Relaxed structures from a DFT study of Al substituting for Si at the coincidence interface of Si-terminated CoSi2(111) with Ru(0001)

They can include metastable forms and reference structures, such as a clean host or a free molecule. Learned potentials proposed many of the starting structures, and made any amorphous part.

A periodic cell (AlCo35Ru52Si69), relaxed in r2SCAN with the first 34 atoms held:
157
Lattice="9.3964 3.255 0 -7.5171 6.51 0 5.6379 -1.085 23.7908" pbc="T T T"
Ru 3.912 2.855 18.976
Ru 2.38 4.944 18.976
Ru 4.955 5.226 18.976
Ru 8.289 0.727 19.127
Ru 1.214 2.445 19.085
Ru 6.659 3.095 19.085
Ru 12.126 3.571 19.127
Ru 7.745 5.472 19.127
Ru 3.374 7.486 19.085
Ru 5.478 0.576 19.239
Ru -0.377 4.727 19.239
Ru 6.146 7.722 19.239
Ru 9.387 3.257 19.702
Si 7.393 1.989 21.032
Si 11.482 2.164 21.032
Si -1.889 5.427 21.043
Si 9.285 5.617 21.032
Si 3.792 1.95 21.06
Si 1.656 5.5 21.06
Si 5.798 5.575 21.06
Co 3.749 4.342 21.362
Co 9.461 1.158 21.522
Co 7.531 4.242 21.522
Co 11.167 4.371 21.522
Co 5.596 1.034 21.928
Co -0.04 4.396 21.928
Co 5.69 7.596 21.928
Si 1.897 3.27 22.482
Si 5.603 3.274 22.482
Si 9.387 3.257 22.494
Si 3.747 6.482 22.482
Si 7.528 0.05 22.628
Si 13.093 3.25 22.628
Si 7.539 6.47 22.628
Si -1.889 5.428 0.126
Si 3.77 2.186 0.172
Si 1.87 5.404 0.174
Si 5.607 5.44 0.173
Si -0.013 2.174 0.364
Si -5.647 5.432 0.365
Si -0.008 8.681 0.364
Co -3.724 4.331 0.974
Co 3.749 4.341 0.964
Co -0.024 4.387 0.975
Co -1.921 7.564 0.975
Co 1.91 1.114 1.078
Co 7.464 4.363 1.078
Co 1.873 7.549 1.077
Si 5.596 3.233 1.788
Si -1.876 3.28 1.815
Si 1.864 3.296 1.787
Si 9.386 3.256 1.816
Si -3.755 6.486 1.813
Si -0.038 6.512 1.815
Si 3.784 6.494 1.787
Si -3.765 4.343 3.309
Si -0.01 4.349 3.309
Si 3.749 4.343 3.293
Si -1.893 7.596 3.309
Si 1.875 1.092 3.362
Si 7.503 4.349 3.362
Si 1.868 7.593 3.361
Co -1.892 3.267 4.108
Co 1.877 3.269 4.079
Co 5.615 3.259 4.081
Co 9.386 3.258 4.098
Co -3.762 6.512 4.106
Co -0.016 6.507 4.108
Co 3.753 6.5 4.079
Si -0.007 2.18 4.835
Si 7.498 2.171 4.834
Si 3.752 8.674 4.834
Si 3.748 2.174 4.882
Si -1.891 5.428 4.876
Si 1.87 5.425 4.882
Si 5.625 5.426 4.882
Si -1.922 3.27 6.403
Si 1.895 3.263 6.376
Si 5.611 3.283 6.378
Si 9.386 3.26 6.38
Si -3.744 6.539 6.402
Si -0.002 6.481 6.402
Si 3.738 6.49 6.376
Co -0.006 2.219 7.122
Co 7.464 2.155 7.12
Co 3.785 8.657 7.12
Co 3.773 2.211 7.216
Co -1.89 5.429 7.173
Co 1.889 5.388 7.214
Co 5.583 5.433 7.216
Si 1.871 1.084 7.835
Si 7.508 4.346 7.835
Si 1.865 7.597 7.834
Si 5.601 1.076 8.019
Si -0.008 4.37 8.018
Si 5.649 7.582 8.018
Si 3.748 4.343 8.074
Si 7.463 2.132 9.369
Si -0.027 2.233 9.369
Si 3.806 8.669 9.368
Si 3.748 2.203 9.503
Al -1.89 5.429 9.51
Si 1.893 5.416 9.501
Si 5.601 5.416 9.502
Co 1.812 1.065 10.061
Co 7.553 4.308 10.062
Co 1.875 7.661 10.059
Co 5.543 1.091 10.496
Co 0.035 4.415 10.495
Co 5.664 7.524 10.496
Co 3.747 4.345 10.632
Si 1.729 3.071 10.942
Si 5.856 3.231 10.94
Si 3.652 6.728 10.941
Si 3.55 -0.007 10.961
Si 9.384 3.258 10.957
Si 7.612 6.35 10.961
Si 0.081 6.688 10.962
Ru -1.891 5.43 12.239
Ru 1.35 0.961 12.757
Ru 7.873 3.96 12.756
Ru 2.016 8.108 12.756
Ru 4.121 1.196 12.912
Ru 6.724 1.447 12.874
Ru -0.249 3.214 12.874
Ru 0.836 5.588 12.913
Ru 6.286 6.24 12.913
Ru 4.767 8.367 12.874
Ru 2.542 3.458 13.026
Ru 5.117 3.743 13.025
Ru 3.583 5.828 13.025
Ru 2.742 0.243 14.922
Ru 1.119 2.447 14.944
Ru 6.704 3.01 14.943
Ru 9.386 3.256 14.872
Ru 7.801 5.519 14.923
Ru 0.703 7.261 14.923
Ru 3.423 7.567 14.942
Ru 5.507 0.455 14.959
Ru 3.92 2.698 15.031
Ru -0.496 4.761 14.962
Ru 2.241 5.014 15.032
Ru 5.084 5.311 15.032
Ru 6.235 7.81 14.96
Ru 9.506 1.721 17.041
Ru 2.414 3.374 16.967
Ru 5.253 3.671 16.967
Ru 7.993 3.921 17.04
Ru 10.656 4.129 17.042
Ru 3.576 5.984 16.968
Ru 4.072 1.116 17.057
Ru 6.793 1.423 17.08
Ru -0.304 3.165 17.081
Ru -1.89 5.428 17.125
Ru 0.793 5.675 17.057
Ru 6.378 6.236 17.056
Ru 4.753 8.441 17.081

A periodic cell (AlCo35Ru52Si69), relaxed in r2SCAN with the first 34 atoms held:
157
Lattice="9.3964 3.255 0 -7.5171 6.51 0 5.6379 -1.085 23.7908" pbc="T T T"
Ru 3.912 2.855 18.976
Ru 2.38 4.944 18.976
Ru 4.955 5.226 18.976
Ru 8.289 0.727 19.127
Ru 1.214 2.445 19.085
Ru 6.659 3.095 19.085
Ru 12.126 3.571 19.127
Ru 7.745 5.472 19.127
Ru 3.374 7.486 19.085
Ru 5.478 0.576 19.239
Ru -0.377 4.727 19.239
Ru 6.146 7.722 19.239
Ru 9.387 3.257 19.702
Si 7.393 1.989 21.032
Si 11.482 2.164 21.032
Si -1.889 5.427 21.043
Si 9.285 5.617 21.032
Si 3.792 1.95 21.06
Si 1.656 5.5 21.06
Si 5.798 5.575 21.06
Co 3.749 4.342 21.362
Co 9.461 1.158 21.522
Co 7.531 4.242 21.522
Co 11.167 4.371 21.522
Co 5.596 1.034 21.928
Co -0.04 4.396 21.928
Co 5.69 7.596 21.928
Si 1.897 3.27 22.482
Si 5.603 3.274 22.482
Si 9.387 3.257 22.494
Si 3.747 6.482 22.482
Si 7.528 0.05 22.628
Si 13.093 3.25 22.628
Si 7.539 6.47 22.628
Si -1.888 5.43 0.126
Si 3.772 2.188 0.171
Si 1.871 5.406 0.173
Si 5.609 5.441 0.172
Si -0.01 2.177 0.364
Si -5.645 5.433 0.365
Si -0.005 8.683 0.365
Co -3.723 4.331 0.974
Co 3.75 4.343 0.962
Co -0.023 4.391 0.976
Co -1.919 7.566 0.975
Co 1.912 1.116 1.077
Co 7.468 4.367 1.078
Co 1.874 7.551 1.079
Si 5.598 3.236 1.784
Si -1.873 3.284 1.818
Si 1.865 3.299 1.784
Si 9.389 3.259 1.817
Si -3.752 6.487 1.812
Si -0.036 6.515 1.82
Si 3.786 6.496 1.787
Si -3.761 4.344 3.309
Si 3.753 4.348 3.29
Si -0.009 4.357 3.309
Si -1.887 7.603 3.309
Si 1.883 1.096 3.361
Si 7.512 4.36 3.362
Si 1.869 7.597 3.364
Co -1.888 3.277 4.114
Co 1.878 3.276 4.073
Co 5.624 3.269 4.074
Co 9.392 3.264 4.099
Co -3.751 6.51 4.104
Co -0.017 6.512 4.117
Co 3.755 6.503 4.08
Si -0.001 2.186 4.834
Si 7.503 2.18 4.834
Si 3.758 8.678 4.829
Si 3.754 2.18 4.857
Si -1.886 5.433 4.902
Si 1.871 5.429 4.884
Si 5.63 5.434 4.884
Si -1.918 3.282 6.405
Si 1.9 3.267 6.373
Si 5.623 3.296 6.374
Si 9.401 3.271 6.381
Si -3.729 6.543 6.399
Si -0.002 6.488 6.408
Si 3.738 6.492 6.376
Co -0.01 2.233 7.119
Co 7.478 2.159 7.12
Co 3.807 8.664 7.111
Co 3.786 2.211 7.157
Co -1.881 5.434 7.231
Co 1.882 5.394 7.221
Co 5.59 5.453 7.222
Si 1.884 1.104 7.84
Si 7.506 4.348 7.831
Si 1.881 7.604 7.822
Si 5.604 1.083 8.023
Si -0.002 4.38 8.029
Si 5.666 7.589 8.026
Si 3.752 4.347 8.055
Si 3.839 8.675 9.35
Si 7.466 2.118 9.365
Si -0.055 2.248 9.357
Al 3.74 2.207 9.538
Si -1.881 5.434 9.495
Si 1.906 5.432 9.512
Si 5.594 5.419 9.514
Co 1.917 7.698 10.044
Co 1.718 1.04 10.073
Co 7.541 4.29 10.06
Co 5.604 0.98 10.505
Co -0.026 4.463 10.482
Co 5.74 7.573 10.478
Co 3.744 4.416 10.658
Si 1.677 3.084 10.947
Si 5.841 3.177 10.937
Si 3.518 0.014 10.961
Si 9.346 3.25 11.018
Si 7.613 6.328 10.964
Si 0.159 6.715 10.98
Si 3.699 6.768 10.953
Ru -1.89 5.424 12.329
Ru 1.347 0.959 12.762
Ru 7.85 3.964 12.765
Ru 2.013 8.088 12.755
Ru 4.124 1.198 12.904
Ru 6.726 1.44 12.88
Ru -0.254 3.213 12.873
Ru 0.837 5.577 12.922
Ru 6.285 6.239 12.914
Ru 4.772 8.37 12.869
Ru 2.541 3.46 13.018
Ru 5.113 3.745 13.019
Ru 3.582 5.831 13.028
Ru 2.744 0.243 14.917
Ru 1.118 2.448 14.944
Ru 6.699 3.007 14.946
Ru 9.382 3.254 14.876
Ru 7.799 5.52 14.924
Ru 0.703 7.258 14.924
Ru 3.427 7.569 14.943
Ru 5.506 0.453 14.957
Ru 3.92 2.698 15.026
Ru -0.497 4.758 14.965
Ru 2.244 5.009 15.034
Ru 5.082 5.309 15.031
Ru 6.233 7.808 14.958
Ru 9.506 1.719 17.041
Ru 2.415 3.372 16.967
Ru 5.251 3.671 16.967
Ru 7.991 3.921 17.04
Ru 10.656 4.13 17.041
Ru 3.576 5.985 16.969
Ru 4.072 1.117 17.056
Ru 6.791 1.422 17.082
Ru -0.304 3.163 17.082
Ru -1.891 5.427 17.126
Ru 0.793 5.673 17.058
Ru 6.376 6.236 17.056
Ru 4.752 8.441 17.082

A periodic cell (AlCo35Ru52Si69), relaxed in r2SCAN with the first 34 atoms held:
157
Lattice="9.3964 3.255 0 -7.5171 6.51 0 5.6379 -1.085 23.7908" pbc="T T T"
Ru 3.912 2.855 18.976
Ru 2.38 4.944 18.976
Ru 4.955 5.226 18.976
Ru 8.289 0.727 19.127
Ru 1.214 2.445 19.085
Ru 6.659 3.095 19.085
Ru 12.126 3.571 19.127
Ru 7.745 5.472 19.127
Ru 3.374 7.486 19.085
Ru 5.478 0.576 19.239
Ru -0.377 4.727 19.239
Ru 6.146 7.722 19.239
Ru 9.387 3.257 19.702
Si 7.393 1.989 21.032
Si 11.482 2.164 21.032
Si -1.889 5.427 21.043
Si 9.285 5.617 21.032
Si 3.792 1.95 21.06
Si 1.656 5.5 21.06
Si 5.798 5.575 21.06
Co 3.749 4.342 21.362
Co 9.461 1.158 21.522
Co 7.531 4.242 21.522
Co 11.167 4.371 21.522
Co 5.596 1.034 21.928
Co -0.04 4.396 21.928
Co 5.69 7.596 21.928
Si 1.897 3.27 22.482
Si 5.603 3.274 22.482
Si 9.387 3.257 22.494
Si 3.747 6.482 22.482
Si 7.528 0.05 22.628
Si 13.093 3.25 22.628
Si 7.539 6.47 22.628
Si -1.885 5.43 0.128
Si 3.774 2.187 0.173
Si 1.873 5.405 0.174
Si 5.611 5.442 0.174
Si -0.008 2.176 0.364
Si -5.641 5.433 0.366
Si -0.003 8.683 0.366
Co -3.719 4.333 0.977
Co 3.753 4.344 0.964
Co -0.019 4.389 0.977
Co -1.916 7.566 0.978
Co 1.915 1.116 1.079
Co 7.469 4.367 1.078
Co 1.876 7.551 1.078
Si 5.602 3.235 1.788
Si -1.87 3.283 1.82
Si 1.87 3.298 1.789
Si 9.392 3.258 1.815
Si -3.749 6.488 1.82
Si -0.032 6.514 1.822
Si 3.79 6.498 1.789
Si -3.754 4.349 3.314
Si 3.762 4.348 3.294
Si 0.001 4.353 3.312
Si -1.882 7.6 3.315
Si 1.89 1.093 3.363
Si 7.515 4.355 3.362
Si 1.876 7.591 3.363
Co -1.881 3.275 4.115
Co 1.892 3.272 4.081
Co 5.628 3.265 4.081
Co 9.399 3.257 4.094
Co -3.747 6.516 4.117
Co -0.009 6.507 4.119
Co 3.764 6.505 4.081
Si 0.007 2.18 4.816
Si 7.51 2.175 4.836
Si 3.764 8.678 4.842
Si 3.765 2.181 4.889
Si -1.881 5.43 4.902
Si 1.883 5.428 4.885
Si 5.636 5.432 4.885
Si -1.908 3.273 6.413
Si 1.92 3.263 6.383
Si 5.637 3.293 6.379
Si 9.406 3.263 6.382
Si 0.006 6.479 6.412
Si 3.751 6.503 6.378
Si -3.725 6.551 6.412
Co 0.011 2.214 7.076
Co 7.485 2.153 7.123
Co 3.81 8.675 7.133
Co 3.806 2.217 7.225
Co -1.883 5.433 7.224
Co 1.9 5.397 7.218
Co 5.595 5.443 7.218
Si 1.889 7.607 7.83
Si 1.892 1.105 7.875
Si 7.521 4.348 7.857
Si 5.63 1.073 8.024
Si 0.007 4.373 8.011
Si 5.664 7.584 8.027
Si 3.759 4.352 8.071
Si 7.499 2.132 9.366
Al -0.013 2.207 9.39
Si 3.835 8.706 9.377
Si 3.793 2.211 9.507
Si -1.866 5.411 9.485
Si 1.904 5.433 9.507
Si 5.611 5.41 9.501
Co 1.917 1.089 10.144
Co 7.494 4.27 10.108
Co 1.929 7.678 10.051
Co 5.594 0.994 10.462
Co -0.019 4.497 10.5
Co 5.741 7.546 10.467
Co 3.766 4.356 10.632
Si 3.619 -0.044 10.949
Si 1.733 3.159 10.925
Si 5.822 3.152 10.945
Si 9.403 3.272 10.942
Si 3.711 6.738 10.935
Si 7.618 6.337 10.963
Si 0.158 6.729 10.984
Ru -1.895 5.429 12.317
Ru 2.008 8.111 12.747
Ru 1.323 0.958 12.783
Ru 7.879 3.949 12.762
Ru 4.098 1.195 12.893
Ru 6.716 1.448 12.87
Ru -0.249 3.213 12.87
Ru 0.836 5.578 12.923
Ru 6.28 6.231 12.907
Ru 4.764 8.365 12.865
Ru 2.534 3.458 13.027
Ru 5.109 3.739 13.022
Ru 3.58 5.827 13.02
Ru 2.736 0.243 14.912
Ru 5.497 0.453 14.946
Ru 1.114 2.449 14.949
Ru 6.7 3.009 14.941
Ru 9.379 3.252 14.88
Ru 7.796 5.517 14.917
Ru 0.698 7.259 14.919
Ru 3.419 7.566 14.938
Ru 3.921 2.694 15.029
Ru -0.498 4.759 14.965
Ru 2.243 5.011 15.035
Ru 5.079 5.311 15.03
Ru 6.232 7.805 14.95
Ru 9.504 1.717 17.041
Ru 2.415 3.372 16.968
Ru 5.252 3.671 16.966
Ru 7.989 3.921 17.04
Ru 10.653 4.128 17.045
Ru 3.575 5.986 16.968
Ru 4.07 1.114 17.055
Ru 6.789 1.422 17.079
Ru -0.307 3.164 17.081
Ru -1.893 5.428 17.123
Ru 0.791 5.674 17.056
Ru 6.376 6.236 17.055
Ru 4.751 8.439 17.078

A periodic cell (AlCo35Ru52Si69), relaxed in r2SCAN with the first 34 atoms held:
157
Lattice="9.3964 3.255 0 -7.5171 6.51 0 5.6379 -1.085 23.7908" pbc="T T T"
Ru 3.912 2.855 18.976
Ru 2.38 4.944 18.976
Ru 4.955 5.226 18.976
Ru 8.289 0.727 19.127
Ru 1.214 2.445 19.085
Ru 6.659 3.095 19.085
Ru 12.126 3.571 19.127
Ru 7.745 5.472 19.127
Ru 3.374 7.486 19.085
Ru 5.478 0.576 19.239
Ru -0.377 4.727 19.239
Ru 6.146 7.722 19.239
Ru 9.387 3.257 19.702
Si 7.393 1.989 21.032
Si 11.482 2.164 21.032
Si -1.889 5.427 21.043
Si 9.285 5.617 21.032
Si 3.792 1.95 21.06
Si 1.656 5.5 21.06
Si 5.798 5.575 21.06
Co 3.749 4.342 21.362
Co 9.461 1.158 21.522
Co 7.531 4.242 21.522
Co 11.167 4.371 21.522
Co 5.596 1.034 21.928
Co -0.04 4.396 21.928
Co 5.69 7.596 21.928
Si 1.897 3.27 22.482
Si 5.603 3.274 22.482
Si 9.387 3.257 22.494
Si 3.747 6.482 22.482
Si 7.528 0.05 22.628
Si 13.093 3.25 22.628
Si 7.539 6.47 22.628
Si -1.888 5.427 0.127
Si 3.772 2.184 0.172
Si 1.87 5.403 0.173
Si 5.608 5.44 0.173
Si -0.011 2.173 0.365
Si -5.645 5.43 0.365
Si -0.008 8.68 0.365
Co -3.723 4.33 0.976
Co 3.75 4.341 0.962
Co -0.022 4.386 0.977
Co -1.92 7.562 0.977
Co 1.913 1.112 1.078
Co 7.465 4.364 1.078
Co 1.872 7.547 1.077
Si 5.597 3.232 1.788
Si -1.874 3.28 1.821
Si 1.866 3.294 1.786
Si 9.387 3.255 1.813
Si -3.753 6.484 1.821
Si -0.037 6.51 1.821
Si 3.785 6.494 1.786
Si -3.761 4.341 3.312
Si -0.007 4.345 3.311
Si 3.754 4.341 3.29
Si -1.89 7.593 3.312
Si 1.884 1.085 3.362
Si 7.505 4.351 3.362
Si 1.867 7.586 3.361
Co -1.889 3.27 4.118
Co 1.884 3.264 4.076
Co 5.618 3.257 4.081
Co 9.388 3.254 4.091
Co -3.752 6.506 4.119
Co -0.018 6.499 4.119
Co 3.755 6.497 4.077
Si -0.001 2.176 4.824
Si 7.501 2.168 4.826
Si 3.754 8.67 4.828
Si 3.754 2.17 4.887
Si -1.888 5.423 4.91
Si 1.874 5.419 4.881
Si 5.626 5.425 4.882
Si -1.921 3.274 6.412
Si 1.907 3.257 6.374
Si 5.614 3.283 6.376
Si 9.387 3.253 6.37
Si -3.734 6.531 6.413
Si 0 6.462 6.411
Si 3.74 6.49 6.374
Co 7.463 2.135 7.109
Co -0.002 2.217 7.103
Co 3.788 8.661 7.111
Co 3.786 2.205 7.226
Co -1.885 5.421 7.244
Co 1.893 5.379 7.214
Co 5.584 5.438 7.217
Si 1.873 1.086 7.829
Si 7.508 4.337 7.803
Si 1.874 7.59 7.825
Si 5.599 1.061 8.031
Si 0 4.365 8.031
Si 5.646 7.582 8.027
Si 3.755 4.341 8.077
Si -0.026 2.208 9.347
Si 7.458 2.087 9.352
Si 3.807 8.687 9.357
Si 3.755 2.204 9.515
Si -1.887 5.421 9.519
Si 1.911 5.426 9.498
Si 5.608 5.407 9.513
Co 7.558 4.221 10.009
Co 1.816 1.084 10.056
Co 1.893 7.675 10.052
Co 5.67 7.588 10.445
Co 5.548 1.017 10.482
Co 0.025 4.483 10.459
Co 3.75 4.343 10.63
Si 1.692 3.094 10.94
Si 5.856 3.192 10.937
Al 7.613 6.315 10.934
Si 3.679 6.74 10.939
Si 3.531 0.009 10.961
Si 9.394 3.272 10.97
Si 0.114 6.709 10.973
Ru -1.891 5.41 12.282
Ru 7.866 3.965 12.747
Ru 2.013 8.105 12.747
Ru 1.351 0.97 12.756
Ru 4.123 1.193 12.912
Ru 6.722 1.445 12.871
Ru -0.226 3.213 12.894
Ru 0.832 5.584 12.915
Ru 6.254 6.229 12.94
Ru 4.77 8.364 12.866
Ru 2.542 3.455 13.021
Ru 5.118 3.745 13.018
Ru 3.579 5.827 13.022
Ru 2.743 0.242 14.918
Ru 1.123 2.448 14.95
Ru 6.704 3.011 14.94
Ru 9.383 3.257 14.87
Ru 7.8 5.519 14.912
Ru 0.702 7.262 14.918
Ru 3.422 7.57 14.938
Ru 5.505 0.456 14.961
Ru 3.923 2.7 15.028
Ru -0.497 4.765 14.964
Ru 2.241 5.013 15.031
Ru 5.076 5.307 15.036
Ru 6.232 7.811 14.957
Ru 9.506 1.721 17.04
Ru 2.416 3.375 16.968
Ru 5.254 3.67 16.967
Ru 7.991 3.922 17.037
Ru 10.656 4.129 17.041
Ru 3.572 5.987 16.969
Ru 4.071 1.117 17.057
Ru 6.793 1.424 17.08
Ru -0.304 3.165 17.081
Ru -1.891 5.428 17.125
Ru 0.793 5.675 17.057
Ru 6.377 6.237 17.056
Ru 4.751 8.44 17.08

A periodic cell (AlCo35Ru52Si69), relaxed in r2SCAN with the first 34 atoms held:
157
Lattice="9.3964 3.255 0 -7.5171 6.51 0 5.6379 -1.085 23.7908" pbc="T T T"
Ru 3.912 2.855 18.976
Ru 2.38 4.944 18.976
Ru 4.955 5.226 18.976
Ru 8.289 0.727 19.127
Ru 1.214 2.445 19.085
Ru 6.659 3.095 19.085
Ru 12.126 3.571 19.127
Ru 7.745 5.472 19.127
Ru 3.374 7.486 19.085
Ru 5.478 0.576 19.239
Ru -0.377 4.727 19.239
Ru 6.146 7.722 19.239
Ru 9.387 3.257 19.702
Si 7.393 1.989 21.032
Si 11.482 2.164 21.032
Si -1.889 5.427 21.043
Si 9.285 5.617 21.032
Si 3.792 1.95 21.06
Si 1.656 5.5 21.06
Si 5.798 5.575 21.06
Co 3.749 4.342 21.362
Co 9.461 1.158 21.522
Co 7.531 4.242 21.522
Co 11.167 4.371 21.522
Co 5.596 1.034 21.928
Co -0.04 4.396 21.928
Co 5.69 7.596 21.928
Si 1.897 3.27 22.482
Si 5.603 3.274 22.482
Si 9.387 3.257 22.494
Si 3.747 6.482 22.482
Si 7.528 0.05 22.628
Si 13.093 3.25 22.628
Si 7.539 6.47 22.628
Si -1.889 5.429 0.127
Si 3.77 2.186 0.172
Si 1.87 5.404 0.173
Si 5.607 5.441 0.173
Si -0.013 2.175 0.364
Si -5.647 5.432 0.365
Si -0.008 8.682 0.365
Co -3.725 4.332 0.975
Co 3.748 4.342 0.963
Co -0.024 4.388 0.976
Co -1.921 7.564 0.976
Co 1.91 1.115 1.078
Co 7.463 4.365 1.077
Co 1.871 7.549 1.077
Si 5.596 3.234 1.788
Si -1.876 3.282 1.816
Si 1.863 3.296 1.788
Si 9.385 3.257 1.815
Si -3.755 6.486 1.815
Si -0.038 6.513 1.819
Si 3.783 6.495 1.787
Si -3.766 4.345 3.309
Si 3.749 4.344 3.292
Si -0.01 4.35 3.31
Si -1.892 7.598 3.311
Si 1.877 1.092 3.362
Si 7.501 4.354 3.361
Si 1.864 7.591 3.361
Co -1.894 3.274 4.111
Co 1.878 3.269 4.081
Co 5.615 3.261 4.082
Co 9.384 3.258 4.094
Co -3.759 6.513 4.11
Co -0.019 6.505 4.116
Co 3.751 6.5 4.079
Si -0.008 2.181 4.826
Si 7.497 2.172 4.833
Si 3.75 8.674 4.825
Si 3.75 2.177 4.885
Si -1.892 5.43 4.896
Si 1.869 5.424 4.886
Si 5.624 5.429 4.881
Si -1.925 3.281 6.401
Si 1.896 3.262 6.379
Si 5.614 3.289 6.378
Si 9.386 3.258 6.373
Si -3.739 6.545 6.4
Si -0.004 6.475 6.407
Si 3.733 6.484 6.375
Co 7.466 2.147 7.118
Co -0.02 2.223 7.107
Co 3.796 8.657 7.108
Co 3.782 2.213 7.223
Co -1.895 5.436 7.22
Co 1.883 5.384 7.223
Co 5.586 5.443 7.218
Si 1.867 1.091 7.811
Si 7.504 4.34 7.828
Si 1.873 7.596 7.826
Si 5.602 1.079 8.026
Si -0.014 4.374 8.028
Si 5.657 7.581 8.018
Si 3.751 4.348 8.083
Si 3.834 8.661 9.348
Si 7.474 2.122 9.361
Si -0.05 2.217 9.351
Si 3.746 2.199 9.517
Si -1.907 5.443 9.476
Si 1.888 5.435 9.516
Si 5.613 5.423 9.504
Co 1.788 1.027 10.02
Co 7.535 4.281 10.057
Co 1.911 7.685 10.052
Co 5.551 1.009 10.48
Co -0.091 4.504 10.455
Co 5.744 7.568 10.479
Co 3.79 4.379 10.622
Al 1.696 3.124 10.917
Si 5.842 3.179 10.935
Si 3.704 6.754 10.944
Si 3.519 0.015 10.963
Si 9.382 3.274 10.981
Si 7.626 6.313 10.966
Si 0.126 6.726 10.975
Ru -1.896 5.432 12.339
Ru 2.017 8.099 12.747
Ru 1.352 0.956 12.767
Ru 7.871 3.963 12.755
Ru 4.116 1.201 12.912
Ru 6.719 1.447 12.871
Ru -0.26 3.218 12.879
Ru 0.841 5.568 12.905
Ru 6.286 6.238 12.912
Ru 4.77 8.368 12.868
Ru 5.117 3.739 13.02
Ru 3.581 5.82 13.017
Ru 2.557 3.455 13.063
Ru 2.745 0.24 14.921
Ru 1.115 2.444 14.943
Ru 6.706 3.008 14.943
Ru 9.386 3.252 14.875
Ru 7.797 5.516 14.926
Ru 0.703 7.257 14.918
Ru 3.424 7.566 14.939
Ru 5.506 0.454 14.956
Ru 3.929 2.696 15.038
Ru -0.497 4.765 14.957
Ru 2.241 5.017 15.033
Ru 5.082 5.311 15.028
Ru 6.235 7.806 14.956
Ru 9.506 1.717 17.039
Ru 2.414 3.373 16.968
Ru 5.257 3.674 16.969
Ru 7.994 3.919 17.041
Ru 10.657 4.127 17.042
Ru 3.577 5.985 16.968
Ru 4.074 1.115 17.058
Ru 6.793 1.423 17.081
Ru -0.305 3.166 17.08
Ru -1.89 5.428 17.126
Ru 0.792 5.675 17.056
Ru 6.376 6.236 17.056
Ru 4.753 8.439 17.081
